Relaxed structures from a DFT study of these cases:
- a large monolayer island on the Al-ended (100) surface of RuAl (Pm-3m); unreconstructed
- the step along [010] on the Al-ended (100) surface of RuAl (Pm-3m); unreconstructed, one layer high
- the step along [011] on the Al-ended (100) surface of RuAl (Pm-3m); unreconstructed, one layer high

They can include metastable forms, forms that only their symmetry keeps from distorting, and reference structures, such as a clean host or a free molecule. Many lattices were held, and may come from another functional.

A slab (20 Al and 17 Ru atoms), relaxed in PBEsol:
37
Lattice="4.211 0 0 2.1055 6.9831 0 0 0 29.1" pbc="T T F"
Al 4.211 6.057 6.226
Al 4.211 1.189 7.074
Ru 2.105 5.718 7.378
Al 2.105 3.216 7.82
Ru 2.105 0.695 8.209
Al 4.211 5.085 8.762
Ru 4.211 2.558 9.146
Al 4.211 0.014 9.629
Ru 2.105 4.448 10.049
Al 2.105 1.921 10.497
Ru 4.211 6.374 10.97
Al 4.211 3.825 11.399
Ru 4.211 1.28 11.872
Al 2.105 5.718 12.293
Ru 2.105 3.18 12.756
Al 2.105 0.645 13.206
Ru 4.211 5.084 13.648
Al 4.211 2.543 14.107
Ru 0 0 14.55
Al 2.105 4.44 14.993
Ru 2.105 1.899 15.452
Al 4.211 6.338 15.894
Ru 4.211 3.803 16.344
Al 4.211 1.265 16.807
Ru 2.105 5.703 17.228
Al 2.105 3.159 17.701
Ru 2.105 0.609 18.13
Al 4.211 5.062 18.603
Ru 4.211 2.535 19.051
Al 2.105 6.969 19.471
Ru 2.105 4.425 19.954
Al 2.105 1.898 20.338
Ru 4.211 6.288 20.891
Al 4.211 3.767 21.28
Ru 4.211 1.265 21.722
Al 2.105 5.795 22.026
Al 2.105 0.926 22.874

A slab (15 Al and 12 Ru atoms), relaxed in PBEsol:
27
Lattice="4.211 0 0 2.1055 6.9831 0 0 0 24.6" pbc="T T F"
Al 5.264 3.751 6.231
Al 3.158 5.925 7.075
Ru 3.158 3.474 7.392
Al 3.158 0.973 7.814
Ru 5.264 5.424 8.203
Al 1.053 2.842 8.774
Ru 1.053 0.316 9.145
Al 3.158 4.757 9.634
Ru 3.158 2.208 10.05
Al 5.264 6.665 10.488
Ru 5.264 4.145 10.974
Al 1.053 1.589 11.393
Ru 3.158 6.035 11.861
Al 3.158 3.492 12.3
Ru 3.158 0.948 12.739
Al 5.264 5.394 13.207
Ru 1.053 2.838 13.626
Al 1.053 0.318 14.112
Ru 3.158 4.775 14.55
Al 3.158 2.226 14.966
Ru 5.264 6.667 15.455
Al 5.264 4.141 15.826
Ru 1.053 1.559 16.397
Al 3.158 6.011 16.786
Ru 3.158 3.509 17.208
Al 3.158 1.058 17.525
Al 1.053 3.233 18.369

A slab (21 Al and 16 Ru atoms), relaxed in PBEsol:
37
Lattice="4.211 0 0 2.1055 6.9831 0 0 0 30" pbc="T T F"
Al 5.264 5.303 6.278
Al 1.053 0.144 7.103
Al 3.158 2.227 7.949
Ru 5.264 6.66 8.214
Al 5.264 4.125 8.796
Ru 1.053 1.612 9.081
Al 3.158 6.014 9.64
Ru 3.158 3.492 10.067
Al 3.158 0.969 10.539
Ru 5.264 5.411 10.93
Al 1.053 2.862 11.412
Ru 1.053 0.334 11.852
Al 3.158 4.787 12.304
Ru 3.158 2.236 12.776
Al 5.264 6.671 13.187
Ru 5.264 4.134 13.658
Al 1.053 1.589 14.096
Ru 3.158 6.033 14.557
Al 3.158 3.492 15
Ru 3.158 0.95 15.443
Al 5.264 5.394 15.904
Ru 1.053 2.849 16.342
Al 1.053 0.312 16.813
Ru 3.158 4.747 17.224
Al 3.158 2.196 17.696
Ru 5.264 6.649 18.148
Al 5.264 4.121 18.588
Ru 1.053 1.572 19.07
Al 3.158 6.014 19.461
Ru 3.158 3.491 19.933
Al 3.158 0.969 20.36
Ru 5.264 5.371 20.919
Al 1.053 2.858 21.204
Ru 1.053 0.323 21.786
Al 3.158 4.757 22.051
Al 5.264 6.839 22.897
Al 1.053 1.68 23.722

A slab (16 Al and 11 Ru atoms), relaxed in PBEsol:
27
Lattice="4.211 0 0 2.1055 6.9831 0 0 0 25.5" pbc="T T F"
Al 2.105 3.035 6.287
Al 4.211 4.869 7.104
Al 2.105 6.963 7.945
Ru 2.105 4.41 8.215
Al 2.105 1.881 8.799
Ru 4.211 6.348 9.081
Al 4.211 3.773 9.646
Ru 4.211 1.248 10.065
Al 2.105 5.704 10.531
Ru 2.105 3.172 10.929
Al 2.105 0.627 11.415
Ru 4.211 5.084 11.843
Al 4.211 2.552 12.313
Ru 0 0 12.75
Al 2.105 4.431 13.187
Ru 2.105 1.899 13.657
Al 4.211 6.356 14.085
Ru 4.211 3.811 14.571
Al 4.211 1.279 14.969
Ru 2.105 5.735 15.435
Al 2.105 3.21 15.854
Ru 2.105 0.635 16.419
Al 4.211 5.102 16.701
Ru 4.211 2.573 17.285
Al 4.211 0.02 17.555
Al 2.105 2.114 18.396
Al 4.211 3.948 19.213

A slab (32 Al and 29 Ru atoms), relaxed in PBEsol:
61
Lattice="4.211 0 0 2.1055 10.9404 0 0 0 29.8" pbc="T T F"
Al 2.105 6.782 6.158
Al 4.211 8.772 6.769
Ru 2.105 4.449 6.992
Al 2.105 10.884 7.333
Ru 4.211 6.369 7.38
Al 2.105 2.068 7.812
Ru 2.105 8.487 7.965
Al 4.211 4.053 8.372
Ru 4.211 10.561 8.488
Al 2.105 6.068 8.92
Ru 4.211 1.65 9.137
Al 4.211 8.086 9.434
Ru 2.105 3.655 9.789
Al 2.105 10.126 10.014
Ru 4.211 5.694 10.351
Al 2.105 1.212 10.583
Ru 2.105 7.702 10.883
Al 4.211 3.25 11.19
Ru 4.211 9.728 11.437
Al 2.105 5.274 11.766
Ru 4.211 0.809 12.024
Al 4.211 7.319 12.33
Ru 2.105 2.833 12.611
Al 2.105 9.327 12.88
Ru 4.211 4.876 13.186
Al 2.105 0.402 13.45
Ru 2.105 6.898 13.763
Al 4.211 2.428 14.031
Ru 4.211 8.924 14.331
Al 2.105 4.451 14.608
Ru 0 0 14.9
Al 4.211 6.489 15.192
Ru 2.105 2.017 15.469
Al 2.105 8.512 15.769
Ru 4.211 4.042 16.037
Al 4.211 10.539 16.35
Ru 2.105 6.064 16.614
Al 4.211 1.613 16.92
Ru 4.211 8.108 17.189
Al 2.105 3.621 17.47
Ru 2.105 10.131 17.776
Al 4.211 5.667 18.034
Ru 2.105 1.212 18.363
Al 2.105 7.69 18.61
Ru 4.211 3.238 18.917
Al 4.211 9.728 19.217
Ru 2.105 5.247 19.449
Al 4.211 0.814 19.786
Ru 4.211 7.286 20.011
Al 2.105 2.854 20.366
Ru 2.105 9.29 20.663
Al 4.211 4.872 20.88
Ru 2.105 0.38 21.312
Al 2.105 6.887 21.428
Ru 4.211 2.454 21.835
Al 4.211 8.872 21.988
Ru 2.105 4.572 22.42
Al 4.211 0.056 22.467
Ru 4.211 6.492 22.808
Al 2.105 2.169 23.031
Al 4.211 4.158 23.642

A slab (23 Al and 20 Ru atoms), relaxed in PBEsol:
43
Lattice="4.211 0 0 2.1055 10.9404 0 0 0 24.6" pbc="T T F"
Al 3.158 4.963 6.144
Al 5.264 6.949 6.754
Ru 3.158 2.631 6.972
Al 3.158 9.058 7.314
Ru 1.053 4.55 7.373
Al 3.158 0.254 7.799
Ru 3.158 6.667 7.955
Al 1.053 2.221 8.344
Ru 5.264 8.741 8.475
Al 3.158 4.238 8.902
Ru 3.158 10.759 9.122
Al 5.264 6.253 9.417
Ru 3.158 1.827 9.783
Al 3.158 8.3 10
Ru 1.053 3.855 10.329
Al 5.264 10.327 10.57
Ru 3.158 5.87 10.859
Al 1.053 1.424 11.181
Ru 5.264 7.895 11.417
Al 3.158 3.445 11.759
Ru 3.158 9.934 12
Al 1.053 5.47 12.3
Ru 3.158 1.007 12.6
Al 3.158 7.495 12.841
Ru 1.053 3.045 13.183
Al 5.264 9.516 13.419
Ru 3.158 5.07 13.741
Al 1.053 0.613 14.03
Ru 5.264 7.086 14.271
Al 3.158 2.641 14.6
Ru 3.158 9.113 14.817
Al 1.053 4.688 15.183
Ru 3.158 0.182 15.478
Al 3.158 6.702 15.698
Ru 1.053 2.2 16.125
Al 5.264 8.72 16.256
Ru 3.158 4.273 16.645
Al 3.158 10.686 16.801
Ru 5.264 6.39 17.227
Al 3.158 1.883 17.286
Ru 3.158 8.31 17.628
Al 1.053 3.992 17.846
Al 3.158 5.977 18.456

A slab (33 Al and 28 Ru atoms), relaxed in PBEsol:
61
Lattice="4.211 0 0 2.1055 10.9404 0 0 0 30.3" pbc="T T F"
Al 3.158 5.483 6.252
Al 5.264 7.772 6.721
Al 3.158 9.839 7.296
Ru 1.053 5.428 7.44
Al 3.158 0.978 7.877
Ru 3.158 7.461 7.935
Al 1.053 3.066 8.275
Ru 5.264 9.515 8.484
Al 3.158 5.042 8.92
Ru 1.053 0.645 9.049
Al 5.264 7.082 9.445
Ru 3.158 2.63 9.71
Al 3.158 9.112 9.984
Ru 1.053 4.64 10.284
Al 3.158 0.183 10.559
Ru 3.158 6.697 10.865
Al 1.053 2.221 11.132
Ru 5.264 8.71 11.424
Al 3.158 4.261 11.718
Ru 3.158 10.737 11.996
Al 5.264 6.274 12.276
Ru 3.158 1.816 12.577
Al 3.158 8.313 12.851
Ru 1.053 3.844 13.153
Al 5.264 10.333 13.424
Ru 3.158 5.88 13.722
Al 1.053 1.416 14
Ru 5.264 7.9 14.29
Al 3.158 3.44 14.573
Ru 3.158 9.928 14.864
Al 1.053 5.47 15.15
Ru 3.158 1.012 15.436
Al 3.158 7.5 15.727
Ru 1.053 3.041 16.01
Al 5.264 9.525 16.3
Ru 3.158 5.06 16.578
Al 1.053 0.608 16.876
Ru 5.264 7.097 17.147
Al 3.158 2.628 17.449
Ru 3.158 9.124 17.723
Al 1.053 4.666 18.024
Ru 3.158 0.204 18.304
Al 3.158 6.68 18.582
Ru 1.053 2.23 18.876
Al 5.264 8.719 19.168
Ru 3.158 4.244 19.435
Al 3.158 10.758 19.741
Ru 5.264 6.3 20.016
Al 3.158 1.829 20.316
Ru 3.158 8.31 20.59
Al 1.053 3.858 20.855
Ru 5.264 10.295 21.251
Al 3.158 5.898 21.38
Ru 1.053 1.425 21.816
Al 5.264 7.875 22.025
Ru 3.158 3.48 22.365
Al 3.158 9.963 22.423
Ru 5.264 5.512 22.86
Al 3.158 1.101 23.004
Al 1.053 3.168 23.579
Al 3.158 5.458 24.048

A slab (24 Al and 19 Ru atoms), relaxed in PBEsol:
43
Lattice="4.211 0 0 2.1055 10.9404 0 0 0 25.2" pbc="T T F"
Al 4.211 3.632 6.288
Al 2.105 5.954 6.752
Al 4.211 8.019 7.328
Ru 2.105 3.61 7.472
Al 2.105 10.1 7.909
Ru 4.211 5.638 7.962
Al 2.105 1.251 8.306
Ru 2.105 7.697 8.522
Al 4.211 3.223 8.954
Ru 4.211 9.767 9.078
Al 2.105 5.259 9.472
Ru 4.211 0.81 9.747
Al 4.211 7.29 10.012
Ru 2.105 2.822 10.319
Al 2.105 9.305 10.589
Ru 4.211 4.88 10.896
Al 2.105 0.403 11.168
Ru 2.105 6.885 11.45
Al 4.211 2.44 11.755
Ru 4.211 8.916 12.01
Al 2.105 4.447 12.311
Ru 0 0 12.6
Al 4.211 6.493 12.889
Ru 2.105 2.024 13.19
Al 2.105 8.5 13.445
Ru 4.211 4.055 13.75
Al 4.211 10.537 14.032
Ru 2.105 6.06 14.304
Al 4.211 1.635 14.611
Ru 4.211 8.119 14.881
Al 2.105 3.65 15.188
Ru 2.105 10.13 15.453
Al 4.211 5.682 15.728
Ru 2.105 1.173 16.122
Al 2.105 7.717 16.246
Ru 4.211 3.244 16.678
Al 4.211 9.689 16.894
Ru 2.105 5.302 17.238
Al 4.211 0.84 17.291
Ru 4.211 7.33 17.728
Al 2.105 2.922 17.872
Al 4.211 4.986 18.448
Al 2.105 7.309 18.912

A slab (34 Al and 27 Ru atoms), relaxed in PBEsol:
61
Lattice="4.211 0 0 2.1055 10.9404 0 0 0 30.9" pbc="T T F"
Al 4.211 4.768 6.277
Al 2.105 6.638 6.787
Al 4.211 8.859 7.298
Al 2.105 10.88 7.879
Ru 4.211 6.43 7.98
Al 2.105 2.034 8.435
Ru 2.105 8.477 8.466
Al 4.211 4.063 8.969
Ru 4.211 10.551 9.075
Al 2.105 6.058 9.489
Ru 4.211 1.652 9.649
Al 4.211 8.129 10.036
Ru 2.105 3.651 10.318
Al 2.105 10.131 10.577
Ru 4.211 5.686 10.859
Al 2.105 1.212 11.153
Ru 2.105 7.717 11.434
Al 4.211 3.242 11.734
Ru 4.211 9.742 12.017
Al 2.105 5.294 12.304
Ru 4.211 0.818 12.59
Al 4.211 7.306 12.859
Ru 2.105 2.843 13.176
Al 2.105 9.329 13.433
Ru 4.211 4.87 13.74
Al 2.105 0.413 14.013
Ru 2.105 6.902 14.309
Al 4.211 2.432 14.587
Ru 4.211 8.916 14.878
Al 2.105 4.461 15.164
Ru 0 0 15.45
Al 4.211 6.479 15.736
Ru 2.105 2.024 16.022
Al 2.105 8.508 16.313
Ru 4.211 4.039 16.591
Al 4.211 10.527 16.887
Ru 2.105 6.07 17.16
Al 4.211 1.611 17.467
Ru 4.211 8.097 17.724
Al 2.105 3.635 18.041
Ru 2.105 10.122 18.31
Al 4.211 5.646 18.596
Ru 2.105 1.199 18.883
Al 2.105 7.699 19.166
Ru 4.211 3.224 19.466
Al 4.211 9.728 19.747
Ru 2.105 5.255 20.041
Al 4.211 0.81 20.323
Ru 4.211 7.289 20.582
Al 2.105 2.811 20.864
Ru 2.105 9.288 21.251
Al 4.211 4.882 21.411
Ru 2.105 0.39 21.825
Al 2.105 6.877 21.931
Ru 4.211 2.463 22.434
Al 4.211 8.906 22.465
Ru 2.105 4.51 22.92
Al 4.211 0.061 23.021
Al 2.105 2.081 23.602
Al 4.211 4.302 24.113
Al 2.105 6.172 24.623

A slab (25 Al and 18 Ru atoms), relaxed in PBEsol:
43
Lattice="4.211 0 0 2.1055 10.9404 0 0 0 25.8" pbc="T T F"
Al 1.053 2.878 6.324
Al 3.158 4.793 6.821
Al 5.264 7.012 7.331
Al 3.158 9.042 7.908
Ru 1.053 4.582 7.996
Al 3.158 0.194 8.458
Ru 3.158 6.633 8.508
Al 1.053 2.224 9.006
Ru 5.264 8.708 9.101
Al 3.158 4.216 9.518
Ru 3.158 10.751 9.683
Al 5.264 6.281 10.06
Ru 3.158 1.81 10.348
Al 3.158 8.293 10.603
Ru 1.053 3.844 10.892
Al 5.264 10.313 11.18
Ru 3.158 5.876 11.457
Al 1.053 1.406 11.77
Ru 5.264 7.905 12.029
Al 3.158 3.457 12.345
Ru 3.158 9.927 12.604
Al 1.053 5.47 12.9
Ru 3.158 1.014 13.196
Al 3.158 7.483 13.455
Ru 1.053 3.036 13.771
Al 5.264 9.535 14.03
Ru 3.158 5.064 14.343
Al 1.053 0.627 14.62
Ru 5.264 7.097 14.908
Al 3.158 2.648 15.197
Ru 3.158 9.131 15.452
Al 1.053 4.659 15.74
Ru 3.158 0.189 16.117
Al 3.158 6.724 16.282
Ru 1.053 2.232 16.699
Al 5.264 8.716 16.794
Ru 3.158 4.307 17.292
Al 3.158 10.746 17.342
Ru 5.264 6.358 17.804
Al 3.158 1.899 17.892
Al 1.053 3.928 18.469
Al 3.158 6.147 18.979
Al 5.264 8.062 19.476

A slab (38 Al and 34 Ru atoms), relaxed in PBEsol:
72
Lattice="4.211 0 0 0 12.9791 0 0 0 29.9" pbc="T T F"
Al 1.053 7.417 6.155
Al 3.158 9.416 6.68
Ru 1.053 5.127 7.09
Al 1.053 11.558 7.152
Ru 3.158 7.051 7.395
Al 3.158 0.645 7.638
Ru 1.053 9.195 7.888
Al 1.053 2.793 8.022
Ru 3.158 11.256 8.347
Al 3.158 4.782 8.486
Ru 1.053 0.388 8.823
Al 1.053 6.823 8.949
Ru 3.158 2.419 9.366
Al 3.158 8.848 9.379
Ru 1.053 4.455 9.924
Al 1.053 10.934 9.867
Al 3.158 12.97 10.347
Ru 3.158 6.507 10.399
Al 1.053 2.051 10.833
Ru 1.053 8.541 10.841
Al 3.158 4.106 11.342
Ru 3.158 10.586 11.31
Al 1.053 6.155 11.831
Ru 1.053 12.637 11.797
Ru 3.158 1.705 12.285
Al 3.158 8.221 12.305
Ru 1.053 3.751 12.779
Al 1.053 10.254 12.766
Al 3.158 12.298 13.244
Ru 3.158 5.819 13.265
Al 1.053 1.359 13.73
Ru 1.053 7.867 13.754
Al 3.158 3.411 14.216
Ru 3.158 9.918 14.23
Al 1.053 5.457 14.703
Ru 1.053 11.955 14.71
Ru 3.158 1.024 15.19
Al 3.158 7.522 15.197
Ru 1.053 3.061 15.67
Al 1.053 9.569 15.684
Ru 3.158 5.112 16.146
Al 3.158 11.62 16.17
Ru 1.053 7.16 16.635
Al 1.053 0.681 16.656
Al 3.158 2.725 17.134
Ru 3.158 9.228 17.121
Al 1.053 4.758 17.595
Ru 1.053 11.274 17.615
Ru 3.158 0.342 18.103
Al 3.158 6.824 18.069
Ru 1.053 2.393 18.59
Al 1.053 8.873 18.558
Ru 3.158 4.438 19.059
Al 3.158 10.928 19.067
Ru 1.053 6.472 19.501
Al 1.053 0.009 19.553
Al 3.158 2.045 20.033
Ru 3.158 8.524 19.976
Al 1.053 4.131 20.521
Ru 1.053 10.561 20.534
Al 3.158 6.156 20.951
Ru 3.158 12.592 21.077
Al 1.053 8.197 21.414
Ru 1.053 1.723 21.553
Al 3.158 10.187 21.878
Ru 3.158 3.784 22.012
Al 1.053 12.334 22.262
Ru 1.053 5.928 22.505
Al 3.158 1.421 22.748
Ru 3.158 7.852 22.81
Al 1.053 3.563 23.22
Al 3.158 5.562 23.745

A slab (28 Al and 24 Ru atoms), relaxed in PBEsol:
52
Lattice="4.211 0 0 0 12.9791 0 0 0 25" pbc="T T F"
Al 3.158 4.69 6.129
Al 1.053 6.684 6.649
Ru 3.158 2.403 7.069
Al 3.158 8.832 7.116
Ru 1.053 4.322 7.374
Al 1.053 10.899 7.603
Ru 3.158 6.469 7.866
Al 3.158 0.074 7.996
Ru 1.053 8.533 8.306
Al 1.053 2.057 8.463
Ru 3.158 10.644 8.793
Al 3.158 4.093 8.923
Al 1.053 6.116 9.346
Ru 1.053 12.674 9.334
Al 3.158 8.202 9.828
Ru 3.158 1.728 9.911
Al 1.053 10.239 10.307
Ru 1.053 3.776 10.377
Ru 3.158 5.803 10.81
Al 3.158 12.306 10.804
Al 1.053 1.375 11.322
Ru 1.053 7.85 11.266
Al 3.158 3.427 11.817
Ru 3.158 9.905 11.753
Ru 1.053 11.955 12.24
Al 1.053 5.479 12.283
Al 3.158 7.5 12.717
Ru 3.158 1.024 12.76
Ru 1.053 3.074 13.247
Al 1.053 9.552 13.183
Ru 3.158 5.129 13.734
Al 3.158 11.605 13.678
Al 1.053 0.673 14.196
Ru 1.053 7.176 14.19
Ru 3.158 9.203 14.623
Al 3.158 2.74 14.693
Ru 1.053 11.251 15.089
Al 1.053 4.777 15.172
Ru 3.158 0.305 15.666
Al 3.158 6.863 15.654
Al 1.053 8.886 16.077
Ru 1.053 2.335 16.207
Al 3.158 10.922 16.537
Ru 3.158 4.446 16.694
Al 1.053 12.905 17.004
Ru 1.053 6.51 17.134
Al 3.158 2.08 17.397
Ru 3.158 8.657 17.626
Al 1.053 4.148 17.884
Ru 1.053 10.576 17.931
Al 3.158 6.295 18.351
Al 1.053 8.289 18.871

A slab (39 Al and 33 Ru atoms), relaxed in PBEsol:
72
Lattice="4.211 0 0 0 12.9791 0 0 0 30.4" pbc="T T F"
Al 2.105 6.087 6.312
Al 0 8.415 6.674
Al 2.105 10.497 7.151
Ru 0 6.109 7.499
Al 0 12.596 7.648
Ru 2.105 8.152 7.897
Al 2.105 1.697 8.14
Al 0 3.791 8.438
Ru 0 10.238 8.355
Ru 2.105 12.303 8.848
Al 2.105 5.79 8.995
Ru 0 1.412 9.33
Al 0 7.853 9.426
Ru 2.105 3.422 9.901
Al 2.105 9.891 9.873
Ru 0 5.453 10.376
Al 0 11.951 10.359
Al 2.105 1.016 10.852
Ru 2.105 7.527 10.869
Al 0 3.073 11.336
Ru 0 9.566 11.334
Al 2.105 5.136 11.831
Ru 2.105 11.613 11.808
Ru 0 0.68 12.3
Al 0 7.171 12.295
Ru 2.105 2.729 12.797
Al 2.105 9.234 12.778
Ru 0 4.78 13.28
Al 0 11.276 13.26
Al 2.105 0.339 13.744
Ru 2.105 6.843 13.759
Al 0 2.387 14.232
Ru 0 8.884 14.231
Al 2.105 4.438 14.714
Ru 2.105 10.932 14.72
Ru 0 0 15.2
Al 0 6.49 15.2
Ru 2.105 2.047 15.68
Al 2.105 8.541 15.686
Ru 0 4.095 16.169
Al 0 10.592 16.168
Ru 2.105 6.136 16.641
Al 2.105 12.64 16.656
Al 0 1.703 17.14
Ru 0 8.2 17.12
Al 2.105 3.745 17.622
Ru 2.105 10.25 17.603
Al 0 5.809 18.105
Ru 0 12.299 18.1
Ru 2.105 1.366 18.592
Al 2.105 7.843 18.569
Ru 0 3.413 19.066
Al 0 9.906 19.064
Ru 2.105 5.452 19.531
Al 2.105 11.963 19.548
Al 0 1.028 20.041
Ru 0 7.526 20.024
Al 2.105 3.088 20.527
Ru 2.105 9.557 20.499
Al 0 5.126 20.974
Ru 0 11.567 21.07
Al 2.105 7.189 21.405
Ru 2.105 0.676 21.552
Ru 0 2.741 22.045
Al 0 9.188 21.962
Al 2.105 11.282 22.26
Ru 2.105 4.827 22.503
Al 0 0.383 22.752
Ru 0 6.87 22.901
Al 2.105 2.482 23.249
Al 0 4.564 23.726
Al 2.105 6.892 24.088

A slab (29 Al and 23 Ru atoms), relaxed in PBEsol:
52
Lattice="4.211 0 0 0 12.9791 0 0 0 25.5" pbc="T T F"
Al 0 3.343 6.29
Al 2.105 5.695 6.647
Al 0 7.77 7.119
Ru 2.105 3.389 7.475
Al 2.105 9.869 7.611
Ru 0 5.429 7.872
Al 0 11.954 8.101
Ru 2.105 7.513 8.332
Al 2.105 1.075 8.404
Ru 0 9.577 8.814
Al 0 3.068 8.973
Ru 2.105 11.671 9.287
Al 2.105 5.127 9.401
Al 0 7.161 9.839
Ru 0 0.696 9.872
Al 2.105 9.227 10.32
Ru 2.105 2.725 10.353
Ru 0 4.8 10.844
Al 0 11.266 10.811
Al 2.105 0.348 11.305
Ru 2.105 6.839 11.303
Al 0 2.405 11.808
Ru 0 8.88 11.764
Ru 2.105 10.933 12.245
Al 2.105 4.434 12.274
Ru 0 0 12.75
Al 0 6.49 12.75
Al 2.105 8.545 13.226
Ru 2.105 2.046 13.255
Ru 0 4.099 13.736
Al 0 10.574 13.692
Ru 2.105 6.14 14.197
Al 2.105 12.631 14.195
Al 0 1.713 14.689
Ru 0 8.179 14.656
Ru 2.105 10.254 15.147
Al 2.105 3.752 15.18
Ru 0 12.283 15.628
Al 0 5.818 15.661
Al 2.105 7.852 16.099
Ru 2.105 1.308 16.213
Al 0 9.911 16.527
Ru 0 3.402 16.686
Al 2.105 11.904 17.096
Ru 2.105 5.466 17.168
Al 0 1.025 17.399
Ru 0 7.55 17.628
Al 2.105 3.11 17.889
Ru 2.105 9.59 18.025
Al 0 5.209 18.381
Al 2.105 7.285 18.853
Al 0 9.636 19.21

A slab (40 Al and 32 Ru atoms), relaxed in PBEsol:
72
Lattice="4.211 0 0 0 12.9791 0 0 0 30.8" pbc="T T F"
Al 3.158 5.335 6.273
Al 1.053 7.261 6.691
Al 3.158 9.491 7.106
Al 1.053 11.534 7.595
Ru 3.158 7.096 7.876
Al 3.158 0.648 8.079
Ru 1.053 9.166 8.298
Al 1.053 2.748 8.537
Ru 3.158 11.261 8.806
Al 3.158 4.791 8.988
Ru 1.053 0.356 9.274
Al 1.053 6.794 9.41
Ru 3.158 2.42 9.781
Al 3.158 8.891 9.87
Al 1.053 10.919 10.324
Ru 1.053 4.434 10.356
Al 3.158 0.002 10.803
Ru 3.158 6.496 10.802
Al 1.053 2.031 11.289
Ru 1.053 8.542 11.283
Al 3.158 4.095 11.79
Ru 3.158 10.6 11.777
Al 1.053 6.167 12.266
Ru 1.053 12.635 12.257
Ru 3.158 1.706 12.745
Al 3.158 8.205 12.732
Ru 1.053 3.758 13.241
Al 1.053 10.247 13.21
Ru 3.158 5.81 13.719
Al 3.158 12.302 13.704
Al 1.053 1.365 14.186
Ru 1.053 7.865 14.196
Al 3.158 3.411 14.673
Ru 3.158 9.907 14.675
Al 1.053 5.467 15.158
Ru 1.053 11.954 15.153
Ru 3.158 1.025 15.647
Al 3.158 7.512 15.642
Ru 1.053 3.072 16.125
Al 1.053 9.568 16.127
Ru 3.158 5.114 16.604
Al 3.158 11.614 16.614
Al 1.053 0.677 17.096
Ru 1.053 7.169 17.081
Al 3.158 2.732 17.59
Ru 3.158 9.221 17.559
Al 1.053 4.774 18.068
Ru 1.053 11.273 18.055
Ru 3.158 0.344 18.543
Al 3.158 6.812 18.534
Ru 1.053 2.379 19.023
Al 1.053 8.884 19.01
Ru 3.158 4.437 19.517
Al 3.158 10.948 19.511
Ru 1.053 6.484 19.998
Al 1.053 12.977 19.997
Ru 3.158 8.545 20.444
Al 3.158 2.06 20.476
Al 1.053 4.088 20.93
Ru 1.053 10.559 21.019
Al 3.158 6.185 21.39
Ru 3.158 12.623 21.526
Al 1.053 8.188 21.812
Ru 1.053 1.718 21.994
Al 3.158 10.231 22.263
Ru 3.158 3.813 22.502
Al 1.053 12.331 22.721
Ru 1.053 5.883 22.924
Al 3.158 1.445 23.205
Al 1.053 3.488 23.694
Al 3.158 5.718 24.109
Al 1.053 7.644 24.527

A slab (30 Al and 22 Ru atoms), relaxed in PBEsol:
52
Lattice="4.211 0 0 0 12.9791 0 0 0 26" pbc="T T F"
Al 1.053 2.527 6.33
Al 3.158 4.526 6.715
Al 1.053 6.746 7.121
Al 3.158 8.802 7.606
Ru 1.053 4.349 7.877
Al 1.053 10.905 8.093
Ru 3.158 6.433 8.325
Al 3.158 0.026 8.546
Ru 1.053 8.526 8.816
Al 1.053 2.071 9.03
Ru 3.158 10.607 9.282
Al 3.158 4.067 9.434
Ru 1.053 12.675 9.808
Al 1.053 6.15 9.876
Al 3.158 8.185 10.329
Ru 3.158 1.706 10.385
Ru 1.053 3.775 10.836
Al 1.053 10.249 10.808
Ru 3.158 5.81 11.307
Al 3.158 12.28 11.303
Al 1.053 1.371 11.822
Ru 1.053 7.863 11.777
Ru 3.158 9.9 12.246
Al 3.158 3.43 12.3
Ru 1.053 11.952 12.743
Al 1.053 5.474 12.769
Al 3.158 7.505 13.231
Ru 3.158 1.027 13.257
Al 1.053 9.549 13.7
Ru 1.053 3.079 13.754
Ru 3.158 5.116 14.223
Al 3.158 11.608 14.178
Al 1.053 0.699 14.697
Ru 1.053 7.169 14.693
Al 3.158 2.73 15.192
Ru 3.158 9.204 15.164
Ru 1.053 11.273 15.615
Al 1.053 4.794 15.671
Al 3.158 6.829 16.124
Ru 3.158 0.304 16.192
Al 1.053 8.912 16.566
Ru 1.053 2.372 16.718
Al 3.158 10.908 16.97
Ru 3.158 4.453 17.184
Al 1.053 12.953 17.454
Ru 1.053 6.546 17.675
Al 3.158 2.074 17.907
Ru 3.158 8.63 18.123
Al 1.053 4.177 18.394
Al 3.158 6.234 18.879
Al 1.053 8.453 19.285
Al 3.158 10.452 19.67
